Relaxed crystal structures

MgCoC (P63/mmc), relaxed in r2SCAN:
{"group": "P6_3/mmc", "cell": {"a": 3.178, "c": 7.848}, "sites": [["Mg", "2a", 0, 0, 0], ["Co", "2c", "1/3", "2/3", 0.25], ["C", "2d", "1/3", "2/3", 0.75]]}

MgCoC (P42/mmc), relaxed in r2SCAN:
{"group": "P4_2/mmc", "cell": {"a": 3.591, "c": 5.675}, "sites": [["Mg", "2e", 0, 0, 0.25], ["Co", "2b", 0.5, 0.5, 0], ["C", "2c", 0, 0.5, 0]]}

MgCoC (P4/nmm), relaxed in r2SCAN:
{"group": "P4/nmm", "origin": 1, "cell": {"a": 3.269, "c": 6.861}, "sites": [["Co", "2a", 0, 0, 0], ["C", "2c", 0, 0.5, 0.1501], ["Mg", "2c", 0, 0.5, 0.6763]]}

MgFeC (P4/nmm), no spin, relaxed in r2SCAN:
{"group": "P4/nmm", "origin": 1, "cell": {"a": 3.39, "c": 5.448}, "sites": [["Fe", "2a", 0, 0, 0], ["C", "2c", 0, 0.5, 0.198], ["Mg", "2c", 0, 0.5, 0.6466]]}

MgCoC (P2/m), relaxed in r2SCAN:
{"group": "P2/m", "cell": {"a": 4.263, "b": 4.892, "c": 51.407, "beta": 89.73}, "sites": [["C", "2m", 0.3335, 0, 0], ["C", "2n", 0.3335, 0.5, 0], ["C", "4o", 0.8335, 0.25, 0], ["C", "2m", 0.0072, 0, 0.0686], ["C", "2n", 0.0075, 0.5, 0.0687], ["C", "4o", 0.5074, 0.2501, 0.0686], ["C", "2m", 0.3403, 0, 0.0687], ["C", "2n", 0.3405, 0.5, 0.0686], ["C", "4o", 0.8404, 0.2499, 0.0686], ["Mg", "2m", 0.4358, 0, 0.1391], ["Mg", "2n", 0.9363, 0.5, 0.1391], ["Mg", "2m", 0.9337, 0, 0.1814], ["Mg", "2n", 0.4337, 0.5, 0.1814], ["Mg", "2m", 0.4315, 0, 0.2245], ["Mg", "2n", 0.9312, 0.5, 0.2246], ["Mg", "2m", 0.9292, 0, 0.2678], ["Mg", "2n", 0.4288, 0.5, 0.2678], ["Mg", "2m", 0.4283, 0, 0.3116], ["Mg", "2n", 0.925, 0.5, 0.3116], ["Mg", "2m", 0.9355, 0, 0.3563], ["Mg", "2n", 0.4127, 0.5, 0.3565], ["Co", "2m", 0.6701, 0, 0.4014], ["Co", "2n", 0.686, 0.5, 0.4013], ["Co", "4o", 0.1779, 0.2494, 0.4007], ["Co", "2m", 0.0058, 0, 0.4403], ["Co", "2n", 0.0074, 0.5, 0.4406], ["Co", "4o", 0.5057, 0.2508, 0.4406], ["Co", "2m", 0.335, 0, 0.4801], ["Co", "2n", 0.3354, 0.5, 0.4803], ["Co", "4o", 0.8356, 0.2498, 0.4801]]}

MgCoC (P3m1), relaxed in r2SCAN:
{"group": "P3m1", "cell": {"a": 4.899, "c": 47.375}, "sites": [["Co", "3d", 0.834, 0.166, 0.1262], ["Co", "3d", 0.1709, 0.8291, 0.2091], ["Co", "3d", 0.8302, 0.1698, 0.2911], ["Co", "3d", 0.1693, 0.8307, 0.3732], ["Co", "3d", 0.8312, 0.1688, 0.4555], ["Co", "3d", 0.1724, 0.8276, 0.5381], ["Co", "1a", 0, 0, 0.1692], ["Co", "1a", 0, 0, 0.2498], ["Co", "1a", 0, 0, 0.3319], ["Co", "1a", 0, 0, 0.4143], ["Co", "1a", 0, 0, 0.4976], ["Co", "1a", 0, 0, 0.5764], ["Mg", "1b", "1/3", "2/3", 0.0348], ["Mg", "1b", "1/3", "2/3", 0.0993], ["Mg", "1b", "1/3", "2/3", 0.1581], ["Mg", "1b", "1/3", "2/3", 0.2603], ["Mg", "1b", "1/3", "2/3", 0.3221], ["Mg", "1b", "1/3", "2/3", 0.4245], ["Mg", "1b", "1/3", "2/3", 0.4863], ["Mg", "1b", "1/3", "2/3", 0.591], ["Mg", "1b", "1/3", "2/3", 0.6605], ["Mg", "1b", "1/3", "2/3", 0.7238], ["Mg", "1c", "2/3", "1/3", 0.016], ["Mg", "1c", "2/3", "1/3", 0.0781], ["Mg", "1c", "2/3", "1/3", 0.1776], ["Mg", "1c", "2/3", "1/3", 0.2398], ["Mg", "1c", "2/3", "1/3", 0.3423], ["Mg", "1c", "2/3", "1/3", 0.4043], ["Mg", "1c", "2/3", "1/3", 0.5057], ["Mg", "1c", "2/3", "1/3", 0.5653], ["Mg", "1c", "2/3", "1/3", 0.6254], ["Mg", "1c", "2/3", "1/3", 0.6905], ["Mg", "1a", 0, 0, 0.0019], ["Mg", "1a", 0, 0, 0.071], ["Mg", "1a", 0, 0, 0.633], ["Mg", "1a", 0, 0, 0.6983], ["C", "1a", 0, 0, 0.7846], ["C", "3d", 0.5002, 0.4998, 0.7845], ["C", "1c", "2/3", "1/3", 0.7846], ["C", "3d", 0.1665, 0.8335, 0.7845], ["C", "1a", 0, 0, 0.8587], ["C", "3d", 0.5, 0.5, 0.8587], ["C", "1b", "1/3", "2/3", 0.8587], ["C", "3d", 0.8333, 0.1667, 0.8587], ["C", "1a", 0, 0, 0.9331], ["C", "3d", 0.5, 0.5, 0.9329], ["C", "1c", "2/3", "1/3", 0.9329], ["C", "3d", 0.1668, 0.8332, 0.9329]]}

MgCoC (Cmmm), relaxed in r2SCAN:
{"group": "Cmmm", "cell": {"a": 2.813, "b": 12.206, "c": 4.258}, "sites": [["C", "4i", 0, 0.0568, 0], ["Co", "4i", 0, 0.3387, 0], ["Mg", "4j", 0, 0.1424, 0.5]]}

MgCoC (P3m1), relaxed in r2SCAN:
{"group": "P3m1", "cell": {"a": 4.918, "c": 46.696}, "sites": [["Co", "3d", 0.8309, 0.1691, 0.0667], ["Co", "3d", 0.1676, 0.8324, 0.1516], ["Co", "3d", 0.1676, 0.8324, 0.2576], ["Co", "3d", 0.8324, 0.1676, 0.344], ["Co", "3d", 0.8326, 0.1674, 0.4499], ["Co", "3d", 0.1678, 0.8322, 0.5362], ["Co", "3d", 0.1667, 0.8333, 0.6421], ["Co", "1a", 0, 0, 0.1083], ["Co", "1a", 0, 0, 0.3008], ["Co", "1a", 0, 0, 0.4932], ["Mg", "1b", "1/3", "2/3", 0.0383], ["Mg", "1b", "1/3", "2/3", 0.0994], ["Mg", "1b", "1/3", "2/3", 0.2046], ["Mg", "1b", "1/3", "2/3", 0.3086], ["Mg", "1b", "1/3", "2/3", 0.367], ["Mg", "1b", "1/3", "2/3", 0.4269], ["Mg", "1b", "1/3", "2/3", 0.4852], ["Mg", "1b", "1/3", "2/3", 0.5891], ["Mg", "1b", "1/3", "2/3", 0.6932], ["Mg", "1c", "2/3", "1/3", 0.016], ["Mg", "1c", "2/3", "1/3", 0.117], ["Mg", "1c", "2/3", "1/3", 0.175], ["Mg", "1c", "2/3", "1/3", 0.2347], ["Mg", "1c", "2/3", "1/3", 0.2931], ["Mg", "1c", "2/3", "1/3", 0.3969], ["Mg", "1c", "2/3", "1/3", 0.5007], ["Mg", "1c", "2/3", "1/3", 0.5591], ["Mg", "1c", "2/3", "1/3", 0.6186], ["Mg", "1c", "2/3", "1/3", 0.6755], ["Mg", "1a", 0, 0, 0.0169], ["Mg", "1a", 0, 0, 0.2048], ["Mg", "1a", 0, 0, 0.3969], ["Mg", "1a", 0, 0, 0.589], ["Mg", "1a", 0, 0, 0.6931], ["C", "1b", "1/3", "2/3", 0.7791], ["C", "3d", 0.8333, 0.1667, 0.7791], ["C", "1c", "2/3", "1/3", 0.7791], ["C", "3d", 0.1667, 0.8333, 0.7791], ["C", "1a", 0, 0, 0.8549], ["C", "3d", 0.5, 0.5, 0.8549], ["C", "1b", "1/3", "2/3", 0.8549], ["C", "3d", 0.8333, 0.1667, 0.8549], ["C", "1b", "1/3", "2/3", 0.9306], ["C", "3d", 0.8333, 0.1667, 0.9306], ["C", "1c", "2/3", "1/3", 0.9306], ["C", "3d", 0.1667, 0.8333, 0.9306]]}

MgCoC (P3m1), relaxed in r2SCAN:
{"group": "P3m1", "cell": {"a": 4.895, "c": 48.021}, "sites": [["Co", "3d", 0.832, 0.168, 0.1253], ["Co", "3d", 0.1702, 0.8298, 0.2066], ["Co", "3d", 0.83, 0.17, 0.2876], ["Co", "3d", 0.1694, 0.8306, 0.3687], ["Co", "3d", 0.8314, 0.1686, 0.4499], ["Co", "3d", 0.1714, 0.8286, 0.5315], ["Co", "1a", 0, 0, 0.1667], ["Co", "1a", 0, 0, 0.2472], ["Co", "1a", 0, 0, 0.328], ["Co", "1a", 0, 0, 0.4091], ["Co", "1a", 0, 0, 0.4915], ["Co", "1a", 0, 0, 0.5702], ["Mg", "1b", "1/3", "2/3", 0.0972], ["Mg", "1b", "1/3", "2/3", 0.1563], ["Mg", "1b", "1/3", "2/3", 0.2572], ["Mg", "1b", "1/3", "2/3", 0.3182], ["Mg", "1b", "1/3", "2/3", 0.4193], ["Mg", "1b", "1/3", "2/3", 0.4804], ["Mg", "1b", "1/3", "2/3", 0.5836], ["Mg", "1b", "1/3", "2/3", 0.6534], ["Mg", "1b", "1/3", "2/3", 0.7184], ["Mg", "1b", "1/3", "2/3", 0.7816], ["Mg", "1c", "2/3", "1/3", 0.076], ["Mg", "1c", "2/3", "1/3", 0.1759], ["Mg", "1c", "2/3", "1/3", 0.237], ["Mg", "1c", "2/3", "1/3", 0.3382], ["Mg", "1c", "2/3", "1/3", 0.3993], ["Mg", "1c", "2/3", "1/3", 0.4992], ["Mg", "1c", "2/3", "1/3", 0.5576], ["Mg", "1c", "2/3", "1/3", 0.6155], ["Mg", "1c", "2/3", "1/3", 0.6776], ["Mg", "1c", "2/3", "1/3", 0.7442], ["Mg", "1a", 0, 0, 0.0761], ["Mg", "1a", 0, 0, 0.6286], ["Mg", "1a", 0, 0, 0.6954], ["Mg", "1a", 0, 0, 0.7596], ["C", "1a", 0, 0, 0.8467], ["C", "3d", 0.5001, 0.4999, 0.8466], ["C", "1c", "2/3", "1/3", 0.8466], ["C", "3d", 0.1665, 0.8335, 0.8466], ["C", "1a", 0, 0, 0.9201], ["C", "3d", 0.5, 0.5, 0.9201], ["C", "1b", "1/3", "2/3", 0.9201], ["C", "3d", 0.8333, 0.1667, 0.9201], ["C", "1a", 0, 0, 0.9934], ["C", "3d", 0.5, 0.5, 0.9934], ["C", "1c", "2/3", "1/3", 0.9934], ["C", "3d", 0.1667, 0.8333, 0.9934]]}

MgCoC (P3), relaxed in r2SCAN:
{"group": "P3", "cell": {"a": 4.906, "c": 47.324}, "sites": [["Co", "3d", 0.834, 0.166, 0.1939], ["Co", "3d", 0.171, 0.829, 0.2768], ["Co", "3d", 0.8302, 0.1698, 0.3588], ["Co", "3d", 0.1694, 0.8307, 0.4409], ["Co", "3d", 0.8298, 0.1703, 0.5231], ["Co", "3d", 0.1648, 0.8328, 0.6054], ["Co", "1a", 0, 0, 0.2369], ["Co", "1a", 0, 0, 0.3175], ["Co", "1a", 0, 0, 0.3997], ["Co", "1a", 0, 0, 0.4822], ["Co", "1a", 0, 0, 0.5634], ["Co", "1a", 0, 0, 0.6488], ["Mg", "1b", "1/3", "2/3", 0.0378], ["Mg", "1b", "1/3", "2/3", 0.1047], ["Mg", "1b", "1/3", "2/3", 0.1674], ["Mg", "1b", "1/3", "2/3", 0.226], ["Mg", "1b", "1/3", "2/3", 0.3281], ["Mg", "1b", "1/3", "2/3", 0.3898], ["Mg", "1b", "1/3", "2/3", 0.4921], ["Mg", "1b", "1/3", "2/3", 0.5542], ["Mg", "1b", "1/3", "2/3", 0.652], ["Mg", "1c", "2/3", "1/3", 0.0209], ["Mg", "1c", "2/3", "1/3", 0.0839], ["Mg", "1c", "2/3", "1/3", 0.1459], ["Mg", "1c", "2/3", "1/3", 0.2454], ["Mg", "1c", "2/3", "1/3", 0.3076], ["Mg", "1c", "2/3", "1/3", 0.4099], ["Mg", "1c", "2/3", "1/3", 0.4718], ["Mg", "1c", "2/3", "1/3", 0.5747], ["Mg", "1c", "2/3", "1/3", 0.6376], ["Mg", "1a", 0, 0, 0.0006], ["Mg", "1a", 0, 0, 0.0654], ["Mg", "1a", 0, 0, 0.1374], ["Mg", "3d", 0.333, 0.0068, 0.7021], ["C", "1a", 0, 0, 0.7882], ["C", "3d", 0.5, 0.5, 0.7882], ["C", "1c", "2/3", "1/3", 0.7882], ["C", "3d", 0.1667, 0.8333, 0.7882], ["C", "1a", 0, 0, 0.8625], ["C", "3d", 0.5, 0.5, 0.8625], ["C", "1b", "1/3", "2/3", 0.8625], ["C", "3d", 0.8333, 0.1667, 0.8625], ["C", "1a", 0, 0, 0.9372], ["C", "3d", 0.5, 0.5, 0.9368], ["C", "1c", "2/3", "1/3", 0.9368], ["C", "3d", 0.167, 0.833, 0.9369]]}

MgCoC (P4/nmm), relaxed in PBEsol:
{"group": "P4/nmm", "origin": 1, "cell": {"a": 3.272, "c": 6.754}, "sites": [["Co", "2a", 0, 0, 0], ["C", "2c", 0, 0.5, 0.1515], ["Mg", "2c", 0, 0.5, 0.6737]]}

MgCoC (Pnma), relaxed in r2SCAN:
{"group": "Pnma", "cell": {"a": 6.175, "b": 7.662, "c": 11.292}, "sites": [["Mg", "8d", 0.1456, 0.0351, 0.2499], ["Mg", "8d", 0.2405, 0.0518, 0.5177], ["Co", "4c", 0.0426, 0.25, 0.073], ["Co", "4c", 0.0579, 0.25, 0.8445], ["Co", "4c", 0.445, 0.25, 0.1051], ["Co", "4c", 0.4665, 0.25, 0.857], ["C", "4c", 0.2524, 0.25, 0.3703], ["C", "4c", 0.2593, 0.25, 0.7026], ["C", "4c", 0.2591, 0.25, 0.9704], ["C", "4c", 0.3985, 0.25, 0.2757]]}
